Relaxed structures from a DFT study of Si on Ru's site paired with one Ru vacancy in RuSi (Pm-3m)

They can include metastable forms and reference structures, such as a clean host or a free molecule. Learned potentials proposed many of the starting structures, and made any amorphous part.

A periodic cell (52 Ru and 55 Si atoms), relaxed in r2SCAN:
107
Lattice="8.7413 8.7413 0 8.7413 0 8.7413 8.7413 -8.7413 0" pbc="T T T"
Ru 8.746 -5.891 0.003
Ru 14.526 -2.958 0.014
Ru 2.851 0.003 0.003
Ru 2.925 2.924 0.002
Si 9.171 -8.313 0.428
Si 7.286 -4.375 1.445
Si 4.367 -1.457 1.445
Si 10.18 -1.462 1.437
Si 13.102 -1.474 1.437
Si 7.281 1.437 1.437
Si 10.186 1.444 1.444
Si 13.088 1.446 1.446
Si 10.189 4.345 1.446
Si 7.269 4.359 1.437
Si 13.107 4.364 1.45
Si 10.241 -4.37 1.498
Si 13.085 -4.4 1.488
Si 7.275 -1.468 1.453
Si 15.994 -1.49 1.473
Si 4.373 1.498 1.498
Si 15.928 1.486 1.486
Si 10.229 7.185 1.486
Si 10.592 -6.892 1.849
Ru 17.487 0.003 2.85
Ru 8.744 -5.818 2.924
Ru 5.825 -2.918 2.892
Ru 8.732 -2.916 2.89
Ru 11.653 -2.92 2.91
Ru 14.568 -2.916 2.926
Ru 2.925 0.002 2.924
Ru 5.827 -0.01 2.89
Ru 8.736 -0.006 2.866
Ru 11.654 -0.008 2.911
Ru 14.56 -0.004 2.911
Ru 5.823 2.91 2.91
Ru 8.735 2.911 2.911
Ru 11.651 2.908 2.908
Ru 14.559 2.919 2.919
Ru 8.739 5.817 2.911
Ru 11.662 5.816 2.919
Si 12.979 -4.505 4.236
Si 13.085 -7.254 4.342
Si 10.23 -4.399 4.342
Si 10.189 1.446 4.346
Si 16.007 -4.366 4.375
Si 7.264 -1.479 4.404
Si 10.179 -1.474 4.359
Si 13.118 -1.477 4.375
Si 16.027 -1.457 4.351
Si 18.929 -1.456 4.366
Si 7.269 1.437 4.359
Si 13.107 1.45 4.365
Si 16.027 1.445 4.366
Si 18.982 1.498 4.371
Si 10.193 4.365 4.365
Si 13.133 4.391 4.391
Si 16.028 4.379 4.379
Si 13.122 7.285 4.379
Ru 8.73 -0.013 5.745
Ru 14.526 -8.727 5.783
Ru 11.653 -5.831 5.822
Ru 14.568 -5.816 5.825
Ru 8.757 -2.958 5.783
Ru 11.668 -2.916 5.825
Ru 14.57 -2.914 5.827
Ru 17.478 -2.925 5.816
Ru 20.375 -2.918 5.824
Ru 11.654 -0.004 5.817
Ru 14.559 -0.006 5.816
Ru 17.471 -0.013 5.787
Ru 20.374 -0.01 5.826
Ru 8.738 2.911 5.817
Ru 11.662 2.919 5.816
Ru 14.566 2.892 5.824
Ru 17.474 2.89 5.826
Ru 14.532 5.789 5.789
Si 10.229 1.486 7.185
Si 15.994 -7.269 7.251
Si 13.118 -4.366 7.264
Si 16.027 -4.39 7.284
Si 18.929 -4.375 7.285
Si 10.215 -1.49 7.251
Si 13.094 -1.457 7.284
Si 16.006 -1.478 7.263
Si 18.937 -1.468 7.273
Si 21.888 -1.479 7.263
Si 13.109 1.445 7.285
Si 18.921 1.437 7.28
Si 21.843 1.437 7.268
Si 16.016 1.453 7.273
Si 13.122 4.379 7.285
Si 16.005 4.404 7.263
Si 18.921 4.359 7.268
Si 16.552 7.809 7.809
Ru 17.471 -2.954 8.728
Ru 14.559 -2.925 8.736
Ru 20.374 -2.916 8.731
Ru 14.53 -0.013 8.728
Ru 17.446 -0.037 8.704
Ru 20.35 -0.006 8.735
Ru 23.229 -0.013 8.729
Ru 14.568 2.89 8.731
Ru 17.478 2.866 8.735
Ru 20.395 2.911 8.733
Ru 23.301 2.911 8.737
Ru 17.471 5.745 8.729
Ru 20.395 5.817 8.737

A periodic cell (52 Ru and 55 Si atoms), relaxed in r2SCAN:
107
Lattice="8.7413 8.7413 0 8.7413 0 8.7413 8.7413 -8.7413 0" pbc="T T T"
Si 8.645 -8.637 0.006
Si 10.286 7.196 1.343
Si 4.304 -1.537 1.374
Si 7.292 1.45 1.447
Si 10.279 4.437 1.374
Si 13.024 4.459 1.37
Si 10.238 -7.276 1.472
Si 7.277 -4.369 1.462
Si 10.198 -4.373 1.453
Si 13.112 -4.369 1.454
Si 7.283 -1.454 1.461
Si 10.203 -1.461 1.456
Si 13.115 -1.456 1.453
Si 16.021 -1.494 1.468
Si 4.392 1.451 1.463
Si 10.195 1.458 1.461
Si 13.111 1.465 1.462
Si 15.955 1.527 1.513
Si 7.291 4.35 1.463
Ru 8.743 -5.827 2.909
Ru 11.659 -5.82 2.914
Ru 5.831 -2.912 2.914
Ru 8.744 -2.917 2.916
Ru 11.655 -2.913 2.917
Ru 14.563 -2.916 2.914
Ru 2.917 0.002 2.909
Ru 5.831 -0.002 2.915
Ru 8.748 -0.006 2.926
Ru 11.659 -0.002 2.916
Ru 14.569 -0.001 2.909
Ru 17.486 -0.002 2.85
Ru 5.826 2.916 2.91
Ru 8.744 2.911 2.915
Ru 11.654 2.912 2.914
Ru 14.554 2.929 2.922
Ru 8.74 5.825 2.909
Ru 11.658 5.825 2.902
Si 18.934 -1.451 4.348
Si 13.102 -7.29 4.364
Si 10.193 -4.373 4.382
Si 13.108 -4.365 4.374
Si 16.031 -4.36 4.364
Si 7.288 -1.467 4.372
Si 10.193 -1.451 4.388
Si 13.115 -1.451 4.381
Si 16.029 -1.467 4.364
Si 7.287 1.455 4.366
Si 10.209 1.454 4.372
Si 13.102 1.452 4.373
Si 16.029 1.455 4.371
Si 18.95 1.454 4.365
Si 10.193 4.368 4.356
Si 13.108 4.377 4.365
Si 16.031 4.382 4.374
Si 13.116 7.29 4.356
Ru 11.654 -5.83 5.823
Ru 14.555 -5.813 5.816
Ru 11.658 -2.916 5.836
Ru 14.572 -2.912 5.823
Ru 17.485 -2.917 5.821
Ru 5.828 -0.001 5.828
Ru 11.659 0.002 5.828
Ru 14.572 -0.002 5.822
Ru 17.489 -0.006 5.807
Ru 20.401 -0.002 5.821
Ru 8.743 2.914 5.828
Ru 11.659 2.92 5.824
Ru 14.568 2.916 5.827
Ru 17.485 2.911 5.822
Ru 11.655 5.829 5.82
Ru 14.564 5.825 5.824
Ru 17.481 5.825 5.828
Ru 8.745 -0.003 5.879
Si 15.958 -7.217 7.225
Si 16.019 -4.369 7.276
Si 18.939 -4.373 7.284
Si 16.024 -1.454 7.276
Si 18.944 -1.461 7.28
Si 21.857 -1.456 7.284
Si 16.033 1.45 7.29
Si 10.234 1.461 7.267
Si 13.132 1.451 7.274
Si 18.937 1.458 7.276
Si 21.852 1.464 7.275
Si 13.112 4.372 7.283
Si 16.032 4.35 7.274
Si 16.026 7.252 7.271
Si 13.024 -4.282 7.368
Si 10.282 -1.542 7.394
Si 13.044 -1.537 7.364
Si 19.021 4.438 7.363
Ru 17.468 -5.882 8.739
Ru 14.56 -5.817 8.739
Ru 20.396 -5.82 8.739
Ru 14.57 -2.919 8.739
Ru 17.485 -2.943 8.739
Ru 20.397 -2.914 8.739
Ru 23.303 -2.913 8.739
Ru 11.706 0.013 8.739
Ru 14.6 0.001 8.739
Ru 17.506 -0.025 8.737
Ru 20.424 -0.002 8.739
Ru 23.362 0.016 8.739
Ru 14.566 2.916 8.739
Ru 17.482 2.88 8.739
Ru 20.402 2.913 8.739
Ru 17.47 5.771 8.739

A periodic cell (52 Ru and 55 Si atoms), relaxed in r2SCAN:
107
Lattice="8.7413 8.7413 0 8.7413 0 8.7413 8.7413 -8.7413 0" pbc="T T T"
Ru 2.911 -2.895 -0.001
Si 17.452 0.002 0.017
Ru 2.911 2.895 -0.001
Si 10.289 -7.33 1.41
Si 7.286 -4.365 1.449
Si 4.315 -1.385 1.384
Si 4.315 1.385 1.384
Si 7.286 4.364 1.449
Si 10.288 7.332 1.407
Si 10.192 -4.376 1.46
Si 13.114 -4.38 1.458
Si 7.283 -1.462 1.46
Si 10.201 -1.458 1.456
Si 13.113 -1.459 1.457
Si 15.997 -1.508 1.503
Si 7.283 1.461 1.46
Si 10.201 1.457 1.456
Si 13.113 1.458 1.457
Si 15.996 1.507 1.504
Si 10.192 4.375 1.46
Si 13.114 4.38 1.458
Ru 8.745 -5.829 2.911
Ru 11.659 -5.828 2.913
Ru 5.827 -2.91 2.909
Ru 8.745 -2.915 2.913
Ru 11.656 -2.915 2.915
Ru 14.561 -2.92 2.919
Ru 2.913 0 2.895
Ru 5.827 0 2.915
Ru 8.747 0 2.912
Ru 11.659 0 2.918
Ru 14.569 0 2.909
Ru 17.475 0 2.877
Ru 5.827 2.91 2.909
Ru 8.745 2.914 2.913
Ru 11.656 2.915 2.915
Ru 14.561 2.92 2.919
Ru 8.745 5.828 2.911
Ru 11.659 5.828 2.913
Si 13.114 -7.282 4.361
Si 10.207 -4.37 4.37
Si 13.1 -4.37 4.372
Si 16.028 -4.372 4.37
Si 7.287 -1.451 4.363
Si 10.191 -1.462 4.375
Si 13.113 -1.459 4.38
Si 16.028 -1.451 4.374
Si 18.933 -1.462 4.363
Si 7.287 1.45 4.363
Si 10.191 1.462 4.375
Si 13.113 1.459 4.38
Si 16.028 1.45 4.374
Si 18.933 1.461 4.364
Si 10.207 4.37 4.37
Si 13.1 4.37 4.372
Si 16.028 4.372 4.371
Si 13.114 7.282 4.361
Ru 11.656 -5.826 5.825
Ru 14.561 -5.822 5.822
Ru 8.745 -2.913 5.827
Ru 11.658 -2.912 5.828
Ru 14.568 -2.91 5.83
Ru 17.486 -2.914 5.825
Ru 8.731 0 5.844
Ru 11.65 0 5.847
Ru 14.567 0 5.823
Ru 17.487 0 5.817
Ru 20.399 0 5.822
Ru 8.745 2.912 5.827
Ru 11.658 2.912 5.828
Ru 14.568 2.91 5.83
Ru 17.486 2.914 5.825
Ru 11.656 5.826 5.825
Ru 14.561 5.822 5.822
Ru 14.568 8.741 5.829
Si 16.003 -7.241 7.236
Si 16.004 7.241 7.237
Si 13.113 -4.361 7.281
Si 16.028 -4.366 7.29
Si 18.932 -4.377 7.278
Si 16.024 -1.462 7.278
Si 18.943 -1.458 7.282
Si 21.855 -1.458 7.282
Si 10.28 -1.396 7.344
Si 10.281 1.397 7.342
Si 16.024 1.461 7.278
Si 18.943 1.458 7.282
Si 21.855 1.458 7.282
Si 13.114 4.361 7.281
Si 16.028 4.365 7.289
Si 18.932 4.377 7.278
Si 13.055 -1.386 7.354
Si 13.056 1.386 7.354
Ru 17.474 -5.855 8.74
Ru 14.568 -2.917 8.74
Ru 17.487 -2.919 8.74
Ru 20.399 -2.919 8.74
Ru 14.578 0 8.739
Ru 17.498 -0.001 8.736
Ru 20.425 0 8.74
Ru 23.385 0 8.74
Ru 14.568 2.916 8.74
Ru 17.487 2.917 8.74
Ru 20.4 2.918 8.74
Ru 23.31 2.911 8.74
Ru 14.569 5.83 8.74
Ru 17.473 5.852 8.74

A periodic cell (52 Ru and 55 Si atoms), relaxed in r2SCAN:
107
Lattice="8.7413 8.7413 0 8.7413 0 8.7413 8.7413 -8.7413 0" pbc="T T T"
Ru 5.826 -5.824 0
Ru 8.744 -2.832 0.005
Ru 14.7 0.015 0
Ru 11.691 0.054 0.017
Ru 11.655 2.946 0.003
Ru 8.746 2.963 0.016
Ru 8.719 0.056 0.063
Ru 10.33 -7.823 1.014
Si 13.125 -4.365 1.447
Si 16.205 1.43 1.439
Si 10.195 4.392 1.443
Si 7.296 -4.377 1.476
Si 10.183 -4.404 1.482
Si 15.996 -1.49 1.547
Si 7.284 -1.445 1.46
Si 10.203 -1.449 1.459
Si 13.119 -1.442 1.455
Si 4.118 1.338 1.526
Si 7.247 1.467 1.452
Si 10.199 1.471 1.468
Si 13.142 1.46 1.456
Si 7.295 4.369 1.462
Si 13.115 4.352 1.452
Si 4.437 -1.544 1.567
Si 10.276 7.367 1.636
Ru 11.66 -5.805 2.908
Ru 8.749 -2.909 2.915
Ru 11.656 -2.899 2.908
Ru 14.568 -2.932 2.908
Ru 5.779 -0.004 2.905
Ru 11.627 0.009 2.948
Ru 14.52 -0.007 2.913
Ru 5.836 2.902 2.901
Ru 8.749 2.904 2.916
Ru 11.651 2.912 2.913
Ru 14.56 2.9 2.908
Ru 17.471 2.919 2.94
Ru 8.754 5.809 2.907
Ru 11.658 5.828 2.91
Ru 14.588 5.802 2.914
Ru 8.717 0.001 2.973
Ru 17.382 -0.027 3.075
Si 19.05 1.334 4.165
Si 13.025 -7.348 4.28
Si 13.102 -4.435 4.32
Si 16.044 -4.412 4.34
Si 13.117 -1.458 4.342
Si 19.001 -1.385 4.336
Si 16.055 4.308 4.33
Si 13.017 7.369 4.296
Si 10.194 -4.416 4.352
Si 7.27 -1.465 4.356
Si 10.196 -1.451 4.362
Si 16.029 -1.471 4.398
Si 10.196 1.447 4.396
Si 13.099 1.449 4.37
Si 7.283 1.455 4.37
Si 16.032 1.467 4.393
Si 13.11 4.338 4.354
Si 10.196 4.366 4.371
Ru 11.65 -5.828 5.823
Ru 14.566 -5.848 5.81
Ru 14.604 -2.957 5.793
Ru 11.684 -2.944 5.795
Ru 17.498 -2.917 5.818
Ru 5.83 -0.011 5.818
Ru 14.559 -0.012 5.833
Ru 20.394 0.018 5.824
Ru 8.756 2.901 5.827
Ru 11.647 2.91 5.824
Ru 14.566 2.901 5.815
Ru 11.656 5.838 5.81
Ru 14.547 5.797 5.794
Ru 17.471 5.805 5.803
Ru 8.739 -0.008 5.943
Ru 11.662 -0.012 5.93
Ru 17.468 0.001 5.92
Ru 17.479 2.914 5.85
Si 10.209 -1.637 7.122
Si 13.253 -1.598 7.152
Si 15.907 7.18 7.161
Si 16.006 -7.208 7.26
Si 13.118 -4.415 7.275
Si 16.053 -4.371 7.276
Si 18.955 -4.322 7.277
Si 16.046 -1.443 7.293
Si 18.94 -1.442 7.287
Si 21.852 -1.449 7.27
Si 16.02 1.453 7.305
Si 18.932 1.47 7.273
Si 21.867 1.465 7.28
Si 13.143 1.554 7.265
Si 16.023 4.345 7.281
Si 13.1 4.392 7.283
Si 18.95 4.351 7.288
Si 10.214 1.509 7.39
Si 11.841 -0.285 8.547
Si 17.393 8.518 8.567
Ru 17.462 -5.686 8.737
Ru 20.412 -5.661 8.727
Ru 14.578 -2.916 8.734
Ru 11.683 -2.849 8.721
Ru 20.416 -2.822 8.731
Ru 14.443 0.006 8.734
Ru 14.576 2.927 8.736
Ru 14.587 5.844 8.737
Ru 17.489 5.936 8.74

A periodic cell (108 Ru and 108 Si atoms), relaxed in r2SCAN:
216
Lattice="8.7413 8.7413 8.7413 8.7413 -8.7413 -8.7413 -8.7413 8.7413 -8.7413" pbc="T T T"
Ru 0 0 -14.569
Si 1.457 -1.457 -13.112
Si -1.457 1.457 -13.112
Si 1.457 1.457 -13.112
Ru 2.914 -2.914 -11.655
Ru 0 0 -11.655
Ru 2.914 0 -11.655
Ru -2.914 2.914 -11.655
Ru 0 2.914 -11.655
Ru 2.914 2.914 -11.655
Si 4.371 -4.371 -10.198
Si 1.457 -1.457 -10.198
Si 4.371 -1.457 -10.198
Si -1.457 1.457 -10.198
Si 1.457 1.457 -10.198
Si 4.371 1.457 -10.198
Si -4.371 4.371 -10.198
Si -1.457 4.371 -10.198
Si 1.457 4.371 -10.198
Si 4.371 4.371 -10.198
Ru 5.827 -5.827 -8.741
Ru 2.914 -2.914 -8.741
Ru 5.827 -2.914 -8.741
Ru 0 0 -8.741
Ru 2.914 0 -8.741
Ru 5.827 0 -8.741
Ru -2.914 2.914 -8.741
Ru 0 2.914 -8.741
Ru 2.914 2.914 -8.741
Ru 5.827 2.914 -8.741
Ru -5.827 5.827 -8.741
Ru -2.914 5.827 -8.741
Ru 0 5.827 -8.741
Ru 2.914 5.827 -8.741
Ru 5.828 5.827 -8.741
Si 7.284 -7.284 -7.284
Si 4.371 -4.371 -7.284
Si 7.284 -4.371 -7.284
Si 1.457 -1.457 -7.284
Si 4.371 -1.457 -7.284
Si 7.284 -1.457 -7.284
Si -1.457 1.457 -7.284
Si 1.457 1.457 -7.284
Si 4.371 1.457 -7.284
Si 7.284 1.457 -7.284
Si -4.371 4.371 -7.284
Si -1.457 4.371 -7.284
Si 1.457 4.371 -7.284
Si 4.371 4.371 -7.284
Si 7.284 4.371 -7.284
Si -7.284 7.284 -7.284
Si -4.371 7.284 -7.284
Si -1.457 7.284 -7.284
Si 1.457 7.284 -7.284
Si 4.371 7.284 -7.284
Si 7.284 7.284 -7.284
Ru 5.827 -5.827 -5.827
Ru 8.741 -5.827 -5.827
Ru 2.914 -2.914 -5.827
Ru 5.827 -2.914 -5.828
Ru 8.741 -2.914 -5.827
Ru 0 0 -5.827
Ru 2.914 0 -5.827
Ru 5.827 0 -5.828
Ru 8.741 0 -5.827
Ru -2.914 2.914 -5.827
Ru 0 2.914 -5.827
Ru 2.914 2.914 -5.827
Ru 5.828 2.914 -5.827
Ru 8.741 2.914 -5.827
Ru -5.827 5.827 -5.827
Ru -2.914 5.827 -5.827
Ru 0 5.827 -5.828
Ru 2.914 5.827 -5.828
Ru 5.827 5.827 -5.828
Ru 8.741 5.827 -5.828
Ru -5.827 8.741 -5.827
Ru -2.914 8.741 -5.827
Ru 0 8.741 -5.827
Ru 2.914 8.741 -5.827
Ru 5.828 8.741 -5.828
Si 4.371 -4.371 -4.371
Si 7.284 -4.371 -4.371
Si 10.198 -4.371 -4.371
Si 1.457 -1.457 -4.371
Si 4.371 -1.457 -4.371
Si 7.284 -1.457 -4.371
Si 10.198 -1.457 -4.371
Si -1.457 1.457 -4.371
Si 1.457 1.457 -4.371
Si 4.371 1.457 -4.371
Si 7.284 1.457 -4.371
Si 10.198 1.457 -4.371
Si -4.371 4.371 -4.371
Si -1.457 4.371 -4.371
Si 1.457 4.371 -4.371
Si 4.371 4.371 -4.371
Si 7.284 4.371 -4.371
Si 10.198 4.371 -4.371
Si -4.371 7.284 -4.371
Si -1.457 7.284 -4.371
Si 1.457 7.284 -4.371
Si 4.371 7.284 -4.371
Si 7.284 7.284 -4.371
Si -4.371 10.198 -4.371
Si -1.457 10.198 -4.371
Si 1.457 10.198 -4.371
Si 4.371 10.198 -4.371
Ru 2.914 -2.914 -2.914
Ru 5.827 -2.914 -2.914
Ru 8.741 -2.914 -2.914
Ru 11.655 -2.914 -2.914
Ru 0 0 -2.914
Ru 2.914 0 -2.914
Ru 5.827 0 -2.914
Ru 8.741 0 -2.914
Ru 11.655 0 -2.914
Ru -2.914 2.914 -2.914
Ru 0 2.914 -2.914
Ru 2.914 2.914 -2.914
Ru 5.827 2.914 -2.914
Ru 8.741 2.914 -2.914
Ru 11.655 2.914 -2.914
Ru -2.914 5.827 -2.914
Ru 0 5.827 -2.914
Ru 2.914 5.827 -2.914
Ru 5.828 5.827 -2.914
Ru 8.741 5.827 -2.914
Ru -2.914 8.741 -2.914
Ru 0 8.741 -2.914
Ru 2.914 8.741 -2.914
Ru 5.827 8.741 -2.914
Ru -2.914 11.655 -2.914
Ru 0 11.655 -2.914
Ru 2.914 11.655 -2.914
Si 1.457 -1.457 -1.457
Si 4.371 -1.457 -1.457
Si 7.284 -1.457 -1.457
Si 10.198 -1.457 -1.457
Si 13.112 -1.457 -1.457
Si -1.457 1.457 -1.457
Si 1.457 1.457 -1.457
Si 4.371 1.457 -1.457
Si 7.284 1.457 -1.457
Si 10.198 1.457 -1.457
Si 13.112 1.457 -1.457
Si -1.457 4.371 -1.457
Si 1.457 4.371 -1.457
Si 4.371 4.371 -1.457
Si 7.284 4.371 -1.457
Si 10.198 4.371 -1.457
Si -1.457 7.284 -1.457
Si 1.457 7.284 -1.457
Si 4.371 7.284 -1.457
Si 7.284 7.284 -1.457
Si -1.457 10.198 -1.457
Si 1.457 10.198 -1.457
Si 4.371 10.198 -1.457
Si -1.457 13.112 -1.457
Si 1.457 13.112 -1.457
Ru 0 0 0
Ru 2.914 0 0
Ru 5.827 0 0
Ru 8.741 0 0
Ru 11.655 0 0
Ru 14.569 0 0
Ru 0 2.914 0
Ru 2.914 2.914 0
Ru 5.827 2.914 0
Ru 8.741 2.914 0
Ru 11.655 2.914 0
Ru 0 5.827 0
Ru 2.914 5.827 0
Ru 5.827 5.827 0
Ru 8.741 5.827 0
Ru 0 8.741 0
Ru 2.914 8.741 0
Ru 5.827 8.741 0
Ru 0 11.655 0
Ru 2.914 11.655 0
Ru 0 14.569 0
Si 1.457 1.457 1.457
Si 4.371 1.457 1.457
Si 7.284 1.457 1.457
Si 10.198 1.457 1.457
Si 13.112 1.457 1.457
Si 1.457 4.371 1.457
Si 4.371 4.371 1.457
Si 7.284 4.371 1.457
Si 10.198 4.371 1.457
Si 1.457 7.284 1.457
Si 4.371 7.284 1.457
Si 7.284 7.284 1.457
Si 1.457 10.198 1.457
Si 4.371 10.198 1.457
Si 1.457 13.112 1.457
Ru 2.914 2.914 2.914
Ru 5.827 2.914 2.914
Ru 8.741 2.914 2.914
Ru 11.655 2.914 2.914
Ru 2.914 5.827 2.914
Ru 5.827 5.827 2.914
Ru 8.741 5.827 2.914
Ru 2.914 8.741 2.914
Ru 5.827 8.741 2.914
Ru 2.914 11.655 2.914
Si 4.371 4.371 4.371
Si 7.284 4.371 4.371
Si 10.198 4.371 4.371
Si 4.371 7.284 4.371
Si 7.284 7.284 4.371
Si 4.371 10.198 4.371
Ru 5.827 5.827 5.827
Ru 8.741 5.827 5.827
Ru 5.827 8.741 5.827
Si 7.284 7.284 7.284

A periodic cell (106 Ru and 109 Si atoms), relaxed in r2SCAN:
215
Lattice="8.7413 8.7413 8.7413 8.7413 -8.7413 -8.7413 -8.7413 8.7413 -8.7413" pbc="T T T"
Ru -0.007 0.012 -14.557
Ru 2.92 0.018 -14.551
Ru -0.007 2.914 -14.567
Si 1.461 -1.459 -13.116
Si 1.456 1.473 -13.097
Si 1.452 4.368 -13.111
Si 4.358 4.365 -13.105
Ru 2.92 -2.907 -11.691
Ru 2.906 0.004 -11.652
Ru 5.825 -0.002 -11.654
Ru -2.916 2.916 -11.653
Ru -0.014 2.918 -11.651
Ru 2.895 2.914 -11.655
Ru 5.79 2.916 -11.653
Ru 5.803 5.823 -11.654
Si 4.375 -4.366 -10.212
Si 1.461 -1.451 -10.212
Si 4.368 -1.458 -10.2
Si 1.452 1.458 -10.201
Si 4.358 1.464 -10.204
Si -1.48 4.386 -10.183
Si 1.448 4.369 -10.201
Si 4.364 4.364 -10.205
Si -1.462 7.282 -10.193
Si 4.359 7.279 -10.198
Si 7.271 7.264 -10.207
Ru 8.659 5.814 -8.755
Ru 5.828 -5.828 -8.743
Ru 5.827 -2.918 -8.743
Ru 8.741 -2.932 -8.737
Ru -0.002 0.002 -8.743
Ru 2.909 0 -8.743
Ru 5.824 -0.002 -8.742
Ru -0.013 2.917 -8.738
Ru 2.895 2.914 -8.737
Ru 5.803 2.915 -8.746
Ru 8.702 2.875 -8.745
Ru -2.965 5.833 -8.736
Ru -0.036 5.835 -8.735
Ru 2.878 5.827 -8.742
Ru 5.779 5.827 -8.742
Ru -5.822 8.69 -8.736
Si -5.385 6.27 -8.299
Si 7.283 -4.375 -7.286
Si 4.367 -1.46 -7.294
Si 7.283 -1.457 -7.292
Si 1.452 1.456 -7.286
Si 4.37 1.456 -7.292
Si 7.297 1.47 -7.315
Si -1.462 4.376 -7.287
Si 1.443 4.375 -7.279
Si 4.359 4.371 -7.29
Si 7.271 4.362 -7.305
Si 10.178 4.352 -7.277
Si 1.455 7.283 -7.286
Si 4.361 7.281 -7.288
Si 7.261 7.278 -7.291
Si 10.099 7.317 -7.252
Si -1.454 7.334 -7.235
Si -1.517 10.139 -7.199
Si -4.322 10.201 -7.235
Si -3.983 7.673 -6.897
Ru 2.913 -2.914 -5.876
Ru -5.822 5.833 -5.879
Ru 11.647 -5.824 -5.824
Ru 5.829 -2.916 -5.832
Ru 8.74 -2.915 -5.826
Ru 11.65 -2.915 -5.828
Ru 2.911 0.002 -5.832
Ru 5.827 0 -5.831
Ru 8.74 0 -5.833
Ru 11.652 -0.004 -5.826
Ru -2.903 2.907 -5.816
Ru 0 2.907 -5.825
Ru 2.912 2.913 -5.826
Ru 5.827 2.913 -5.833
Ru 8.743 2.916 -5.829
Ru -2.896 5.835 -5.809
Ru 0.002 5.821 -5.824
Ru 2.912 5.823 -5.827
Ru 5.823 5.825 -5.826
Ru 8.729 5.828 -5.829
Ru 0 8.739 -5.83
Ru 2.912 8.739 -5.83
Ru 5.824 8.742 -5.828
Si 7.28 -4.372 -4.374
Si 4.364 -1.463 -4.394
Si 7.284 -1.457 -4.379
Si 10.193 -1.458 -4.372
Si 1.455 1.453 -4.374
Si 4.37 1.457 -4.379
Si 7.29 1.463 -4.386
Si 10.196 1.454 -4.375
Si -4.374 4.376 -4.375
Si -1.442 4.371 -4.355
Si 1.454 4.367 -4.37
Si 4.369 4.366 -4.372
Si 7.28 4.37 -4.375
Si 10.213 4.386 -4.394
Si -4.322 7.334 -4.368
Si 1.45 7.273 -4.363
Si 4.363 7.284 -4.372
Si 7.276 7.285 -4.371
Si -1.517 7.37 -4.43
Si -4.286 10.139 -4.431
Si -1.515 10.141 -4.428
Si 1.449 10.2 -4.369
Si 4.339 10.211 -4.358
Si 7.269 10.204 -4.365
Si -1.456 13.105 -4.369
Si 1.424 13.08 -4.334
Ru -0.067 11.589 -2.98
Ru 2.909 11.617 -2.953
Ru 5.826 -2.913 -2.926
Ru 8.728 -2.91 -2.911
Ru 11.636 -2.909 -2.914
Ru 0.002 -0.001 -2.912
Ru 2.914 -0.001 -2.926
Ru 5.838 0.012 -2.92
Ru 8.741 0.003 -2.92
Ru 11.653 0.001 -2.915
Ru 0.003 2.901 -2.91
Ru 2.916 2.901 -2.911
Ru 5.829 2.914 -2.921
Ru 8.745 2.918 -2.927
Ru 11.658 2.917 -2.927
Ru -2.911 5.821 -2.911
Ru 0 5.809 -2.914
Ru 2.917 5.81 -2.914
Ru 5.828 5.826 -2.915
Ru 8.744 5.831 -2.927
Ru 0.001 8.704 -2.912
Ru 2.909 8.717 -2.913
Ru 5.821 8.741 -2.915
Ru 8.734 8.744 -2.914
Si 4.403 -1.424 -1.556
Si 10.184 -1.451 -1.453
Si 4.368 1.453 -1.452
Si 7.299 1.473 -1.457
Si 10.195 1.458 -1.461
Si 13.11 1.456 -1.462
Si 16.022 1.453 -1.458
Si -1.457 4.367 -1.46
Si 1.454 4.362 -1.459
Si 4.375 4.357 -1.453
Si 7.285 4.368 -1.461
Si 10.195 4.369 -1.466
Si -1.45 7.273 -1.463
Si 1.449 7.278 -1.464
Si 4.364 7.273 -1.457
Si 7.283 7.283 -1.461
Si -1.456 10.2 -1.464
Si 1.424 10.235 -1.489
Si 4.349 10.186 -1.466
Si 7.28 10.195 -1.458
Si -1.421 13.08 -1.489
Si 4.377 13.093 -1.476
Si 1.472 1.434 -1.442
Si 1.992 13.648 -0.921
Ru 5.845 0.018 0.007
Ru 8.744 0.004 -0.007
Ru 11.653 0 -0.005
Ru 14.564 0.002 -0.003
Ru 17.47 -0.001 0
Ru 0.002 2.901 0.003
Ru 2.92 2.878 0.007
Ru 5.83 2.917 -0.007
Ru 8.741 2.914 -0.019
Ru 11.659 2.914 -0.018
Ru 2.912 5.793 -0.001
Ru 5.827 5.826 -0.005
Ru 8.741 5.832 -0.018
Ru 11.654 5.827 -0.035
Ru 0 8.717 -0.005
Ru 2.913 8.693 -0.001
Ru 5.829 8.737 -0.003
Ru 2.9 11.573 -0.014
Ru 5.826 11.643 0
Si 10.191 1.464 1.445
Si 7.291 4.365 1.445
Si 13.106 4.371 1.445
Si 10.197 7.279 1.445
Si 1.448 10.186 1.436
Si 1.461 1.453 1.454
Si 13.104 1.456 1.457
Si 16.017 1.457 1.457
Si 1.461 4.357 1.462
Si 4.368 4.37 1.455
Si 10.191 4.364 1.45
Si 1.456 7.273 1.451
Si 4.367 7.275 1.453
Si 7.283 7.277 1.457
Si 4.364 10.175 1.45
Si 7.284 10.19 1.457
Si 4.403 13.013 1.49
Ru 5.825 2.915 2.912
Ru 8.742 2.916 2.876
Ru 11.65 2.915 2.89
Ru 14.563 2.913 2.913
Ru 5.824 5.827 2.911
Ru 8.742 5.823 2.89
Ru 5.827 8.738 2.914
Ru 8.74 8.736 2.913
Ru 2.914 11.643 2.912
Si 13.091 4.362 4.358
Si 4.37 7.277 4.369
Si 7.297 7.254 4.383
Si 10.189 7.264 4.358
Si 4.37 10.19 4.371
Si 7.29 10.183 4.376
Ru 11.641 5.814 5.745
Ru 8.702 5.824 5.789
Ru 5.827 8.736 5.826
Ru 5.829 11.649 5.828
Si 10.178 7.292 7.265
